Relaxed structures: Ge0.9375Sn0.0625/Si0.53125Ge0.46875 on Si0.75Ge0.25(001)

Each layer is strained to the substrate's lattice, and an alloy is one quasirandom cell.

A superlattice of the two layers (Ge67Si27Sn2), relaxed in r2SCAN:
96
Lattice="7.7584 0 0 0 7.7584 0 0 0 34.2928" pbc="T T T"
Ge 3.885 3.859 0.734
Ge 7.752 3.906 0.726
Ge 0.004 7.732 0.746
Ge 3.875 0.02 0.755
Ge 1.94 3.883 2.16
Ge 5.818 3.884 2.197
Ge 1.939 7.754 2.21
Ge 5.819 7.753 2.204
Ge 5.816 1.942 3.648
Ge 1.941 1.967 3.619
Ge 1.942 5.79 3.637
Ge 5.813 5.816 3.667
Ge 0.015 1.961 5.065
Ge 3.862 1.961 5.096
Ge 0.014 5.794 5.104
Ge 3.861 5.795 5.114
Ge 0.075 0.023 6.478
Ge 3.793 0.003 6.514
Ge 3.88 3.873 6.607
Ge 7.756 3.851 6.573
Ge 1.915 0.027 8.029
Ge 1.921 3.859 8.046
Sn 5.831 0.019 8.053
Ge 5.837 3.846 8.06
Ge 1.859 5.826 9.448
Ge 1.935 1.942 9.548
Ge 5.916 5.722 9.547
Ge 5.813 2.02 9.645
Ge 0.033 5.8 11.037
Sn 3.861 5.806 11.037
Ge 0.018 1.959 11.051
Ge 3.853 1.964 11.06
Ge 0.001 0 12.49
Ge 0.029 3.88 12.53
Ge 3.881 0.086 12.571
Ge 3.855 3.803 12.611
Ge 1.925 0.018 13.981
Ge 5.836 0.019 13.986
Ge 1.925 3.862 14.033
Ge 5.835 3.864 13.991
Ge 1.944 5.832 15.433
Ge 5.813 5.822 15.429
Ge 1.926 1.927 15.469
Ge 5.831 1.939 15.464
Ge 0.001 1.935 16.909
Ge 3.876 1.932 16.919
Ge 0.001 5.824 16.876
Ge 3.876 5.826 16.903
Ge 0.022 3.884 18.331
Si 3.857 3.886 18.3
Ge 0.019 7.754 18.34
Si 3.861 7.751 18.32
Si 1.977 3.883 19.704
Ge 5.779 3.883 19.722
Si 1.971 7.754 19.717
Ge 5.786 7.754 19.74
Si 1.978 1.945 21.054
Si 5.783 1.945 21.119
Si 1.937 5.813 21.062
Si 5.825 5.812 21.127
Ge 0.017 1.967 22.443
Si 0.019 5.792 22.438
Si 3.862 1.942 22.473
Ge 3.864 5.818 22.491
Si 0.031 3.908 23.845
Ge 0.032 7.727 23.845
Si 3.849 0.032 23.851
Si 3.85 3.848 23.852
Si 1.968 0.002 25.238
Ge 5.789 0.002 25.24
Si 1.944 3.879 25.215
Ge 5.817 3.879 25.216
Ge 1.922 1.945 26.622
Ge 1.984 5.814 26.621
Ge 5.838 1.946 26.685
Ge 5.775 5.814 26.684
Ge 0.019 5.819 28.05
Si 0.021 1.941 28.052
Ge 3.86 1.946 28.104
Si 3.858 5.812 28.102
Ge 0.036 0.032 29.465
Ge 0.036 3.849 29.47
Si 3.846 3.908 29.48
Si 3.846 7.73 29.466
Si 1.967 0 30.874
Ge 5.792 0 30.857
Si 1.965 3.879 30.882
Ge 5.794 3.88 30.869
Si 1.98 1.937 32.228
Si 1.919 5.822 32.225
Si 5.78 1.934 32.256
Si 5.842 5.824 32.254
Ge 0.003 1.934 33.595
Si 3.877 1.934 33.625
Si 0.005 5.825 33.604
Ge 3.877 5.824 33.609
